Relaxed structures from a DFT study of an interstitial N2 molecule in amorphous Ga-Zn oxide (Ga:Zn = 1:5)

They can include metastable forms and reference structures, such as a clean host or a free molecule. Learned potentials proposed many of the starting structures, and made any amorphous part.

A periodic cell (Ga12N2O78Zn60), relaxed in r2SCAN:
152
Lattice="12.4306 0 0 0 12.4306 0 0 0 12.4306" pbc="T T T"
O 6.141 6.582 0.181
O 4.716 3.22 0.263
Zn 4.785 5.254 0.72
Ga 7.595 7.548 0.712
Zn 5.848 1.702 0.808
O 9.143 6.574 0.787
N 7.235 4.183 0.862
O 5.53 10.365 0.879
Zn 0.397 1.514 0.966
Zn 3.154 2.395 0.99
Ga 3.953 11.301 1.018
Zn 10.164 2.946 1.138
Zn 0.491 7.127 1.13
O 0.863 9.06 1.159
O 4.245 0.689 1.439
Zn 10.11 12.008 1.352
O 9.988 9.986 1.571
O 11.856 0.162 1.941
N 7.417 4.495 1.897
O 3.812 7.869 2.001
O 1.614 2.692 2.061
O 11.169 4.257 2.227
Zn 10.299 6.043 2.248
Zn 11.694 9.424 2.217
O 7.318 8.469 2.301
Zn 5.347 9.035 2.345
O 8.41 12.033 2.32
Zn 0.649 4.327 2.496
O 1.633 6.003 2.525
Zn 2.314 9.082 2.489
O 4.553 4.966 2.562
O 11.593 7.431 2.638
O 3.138 10.827 2.582
O 6.312 1.91 2.797
Zn 8.371 10.145 2.776
O 9.157 2.553 2.879
Ga 3.459 6.395 2.998
Zn 4.813 0.697 3.239
Ga 7.997 1.129 3.199
Zn 5.521 3.608 3.53
Ga 12.258 12.364 3.715
O 9.095 6.033 3.807
Zn 7.936 7.554 3.904
O 12.031 10.494 3.943
Zn 2.031 2.327 3.973
Zn 8.623 4.126 3.991
Zn 0.459 6.948 3.976
Zn 11.054 2.82 4.091
O 5.313 9.634 4.18
O 1.472 0.535 4.273
O 1.77 8.31 4.297
O 0.527 3.558 4.425
O 3.847 3.015 4.533
Zn 3.825 10.793 4.451
O 10.958 0.919 4.586
O 8.763 9.263 4.676
O 4.005 6.55 4.781
Zn 10.512 9.753 4.843
O 6.893 3.986 4.899
O 4.865 0.132 4.999
O 7.889 0.485 4.964
O 10.119 3.981 5.392
Zn 10.225 5.931 5.393
Zn 5.204 8.19 5.36
Zn 0.927 9.662 5.423
Zn 3.942 4.72 5.52
O 6.926 7.278 5.57
O 12.199 6.175 5.655
Zn 9.634 0.512 5.872
O 2.506 10.748 5.852
Ga 6.449 0.101 6.016
Zn 4.437 1.923 6.004
Ga 0.652 4.511 5.977
Zn 2.599 7.237 6.013
Zn 1.775 0.097 6.15
Zn 6.601 5.509 6.139
O 2.285 5.203 6.428
O 11.585 9.463 6.425
Zn 7.699 3.037 6.51
Zn 8.328 8.273 6.556
O 6.174 1.804 6.91
O 9.805 7.048 6.931
O 2.883 1.492 6.984
O 0.128 0.008 7.137
O 9.242 2.012 7.062
Zn 11.762 7.652 7.118
O 4.386 8.294 7.121
O 1.551 8.351 7.181
Zn 10.526 3.432 7.255
O 4.961 4.818 7.27
O 0.13 3.477 7.432
Zn 3.077 9.729 7.394
Zn 11.351 11.081 7.392
O 6.382 11.351 7.364
O 7.863 4.787 7.525
O 9.53 11.659 7.614
Zn 0.124 1.563 8.195
Zn 3.25 4.899 8.211
O 7.646 8.847 8.31
Zn 7.955 10.752 8.321
Zn 9.4 5.754 8.37
Zn 5.666 8.257 8.489
Zn 9.545 0.953 8.648
Ga 3.28 1.474 8.733
Zn 6.364 5.002 8.756
Zn 6.33 1.877 8.876
Zn 0.085 4.965 8.922
O 12.033 6.994 8.933
O 3.51 10.768 8.936
O 10.57 4.345 8.985
Zn 1.506 7.728 8.998
Zn 5.287 11.529 8.981
O 1.964 5.843 9.198
O 4.797 0.894 9.488
O 1.614 1.134 9.495
O 3.19 3.252 9.535
O 11.14 1.45 9.569
O 6.333 6.738 9.563
O 8.013 1.286 9.731
O 6.3 3.537 10.016
Zn 7.96 7.859 9.989
O 9.525 6.698 10.188
O 6.911 11.157 10.224
O 4.928 8.86 10.474
Ga 3.323 9.799 10.495
Ga 1.662 2.693 10.565
Ga 11.312 7.331 10.589
O 1.829 8.777 10.565
Zn 10.983 3.15 10.653
O 0.445 3.983 10.664
Zn 4.558 3.772 10.847
Ga 7.882 0.025 11.135
Zn 7.809 2.849 11.07
Zn 1.768 5.747 11.134
Zn 5.03 6.989 11.061
Zn 1.841 12.335 11.116
Zn 11.179 0.269 11.167
O 11.119 9.018 11.151
O 0.188 11.534 11.421
O 3.704 5.569 11.5
Zn 6.231 9.901 11.605
Zn 9.291 5.53 11.673
O 7.889 8.789 11.743
Zn 0.465 9.683 11.739
O 9.49 11.759 11.745
O 9.378 3.694 11.776
O 0.087 6.497 11.798
O 3.204 11.139 11.778
O 1.945 1.671 12.056
Zn 9.63 9.747 12.076
O 7.383 1.343 12.295
O 11.252 1.924 12.336

A periodic cell (Ga12N2O78Zn60), relaxed in HSE06:
152
Lattice="12.4306 0 0 0 12.4306 0 0 0 12.4306" pbc="T T T"
O 6.141 6.581 0.191
O 4.71 3.22 0.271
Zn 4.776 5.258 0.727
Ga 7.591 7.549 0.714
Zn 5.849 1.71 0.807
O 9.132 6.571 0.781
N 7.246 4.18 0.853
O 5.527 10.362 0.879
Zn 0.395 1.507 0.971
Zn 3.155 2.364 0.988
Ga 3.957 11.296 1.014
Zn 10.172 2.97 1.128
Zn 0.488 7.138 1.123
O 0.859 9.066 1.152
O 4.258 0.677 1.438
Zn 10.104 12.004 1.358
O 9.988 9.989 1.567
N 7.427 4.503 1.876
O 11.85 0.162 1.952
O 3.807 7.865 2.006
O 1.617 2.688 2.059
O 11.172 4.28 2.199
Zn 10.296 6.057 2.241
Zn 11.696 9.432 2.218
O 7.318 8.466 2.298
Zn 5.342 9.034 2.347
O 8.412 12.039 2.336
Zn 0.647 4.319 2.489
O 1.631 5.999 2.521
Zn 2.314 9.084 2.48
O 4.553 4.976 2.569
O 11.593 7.44 2.629
O 3.149 10.824 2.577
O 6.327 1.913 2.795
Zn 8.376 10.142 2.777
O 9.168 2.558 2.886
Ga 3.452 6.397 3.002
Zn 4.858 0.681 3.228
Ga 8.012 1.137 3.206
Zn 5.516 3.607 3.533
Ga 12.252 12.358 3.72
O 9.099 6.04 3.804
Zn 7.939 7.561 3.906
O 12.026 10.493 3.947
Zn 2.021 2.327 3.97
Zn 8.629 4.136 3.994
Zn 0.46 6.95 3.958
Zn 11.048 2.805 4.111
O 5.302 9.62 4.184
O 1.456 0.54 4.283
O 1.764 8.31 4.295
O 0.518 3.559 4.422
O 3.846 3.017 4.538
Zn 3.825 10.788 4.452
O 10.953 0.905 4.595
O 8.772 9.267 4.673
O 3.991 6.546 4.781
O 6.898 3.99 4.894
Zn 10.522 9.745 4.866
O 4.883 0.127 4.991
O 7.886 0.494 4.967
O 10.121 3.984 5.395
Zn 10.23 5.931 5.385
Zn 5.204 8.178 5.366
Zn 0.934 9.659 5.43
Zn 3.927 4.722 5.527
O 12.201 6.177 5.643
O 6.929 7.274 5.568
Zn 9.626 0.514 5.882
O 2.508 10.75 5.855
Ga 6.452 0.11 6.021
Zn 4.43 1.902 5.991
Ga 0.64 4.511 5.97
Zn 2.587 7.236 6.009
Zn 6.605 5.505 6.138
Zn 1.767 0.094 6.155
O 2.27 5.198 6.426
O 11.591 9.467 6.441
Zn 7.693 3.041 6.512
Zn 8.323 8.262 6.558
O 6.169 1.807 6.909
O 9.805 7.045 6.923
O 2.889 1.486 6.989
O 9.24 2.018 7.063
Zn 11.757 7.649 7.114
O 4.396 8.299 7.127
O 0.128 0 7.152
O 1.56 8.357 7.182
Zn 10.524 3.433 7.257
O 4.954 4.831 7.269
O 0.125 3.478 7.422
Zn 3.086 9.73 7.391
Zn 11.361 11.07 7.435
O 6.39 11.371 7.372
O 7.859 4.79 7.529
O 9.539 11.655 7.625
Zn 0.126 1.556 8.203
Zn 3.232 4.886 8.205
O 7.652 8.85 8.311
Zn 7.952 10.755 8.326
Zn 9.402 5.758 8.37
Zn 5.667 8.257 8.5
Zn 9.54 0.957 8.645
Ga 3.278 1.484 8.733
Zn 6.357 5.004 8.752
Zn 6.324 1.877 8.879
Zn 0.082 4.962 8.924
O 12.03 6.998 8.928
O 3.523 10.754 8.942
O 10.574 4.352 8.978
Zn 1.499 7.725 8.993
Zn 5.288 11.537 8.986
O 1.958 5.844 9.195
O 4.789 0.9 9.482
O 1.621 1.141 9.497
O 3.189 3.251 9.543
O 11.134 1.452 9.566
O 6.337 6.737 9.566
O 8.008 1.278 9.727
O 6.297 3.54 10.011
Zn 7.961 7.86 9.991
O 9.53 6.702 10.187
O 6.909 11.161 10.236
O 4.925 8.854 10.484
Ga 3.327 9.794 10.497
Ga 1.664 2.689 10.569
Ga 11.314 7.337 10.581
O 1.831 8.784 10.552
Zn 10.988 3.148 10.652
O 0.453 3.977 10.663
Zn 4.56 3.769 10.856
Ga 7.883 0.026 11.134
Zn 7.809 2.841 11.06
Zn 1.766 5.744 11.126
Zn 5.04 6.983 11.069
O 11.115 9.022 11.135
Zn 1.844 12.332 11.115
Zn 11.18 0.275 11.169
O 0.189 11.537 11.404
O 3.705 5.565 11.501
Zn 6.231 9.895 11.607
Zn 9.297 5.533 11.669
O 7.89 8.786 11.746
Zn 0.464 9.686 11.725
O 9.488 11.764 11.742
O 9.376 3.697 11.76
O 0.083 6.504 11.79
O 3.205 11.131 11.779
O 1.944 1.667 12.054
Zn 9.633 9.75 12.074
O 7.372 1.341 12.281
O 11.254 1.924 12.342
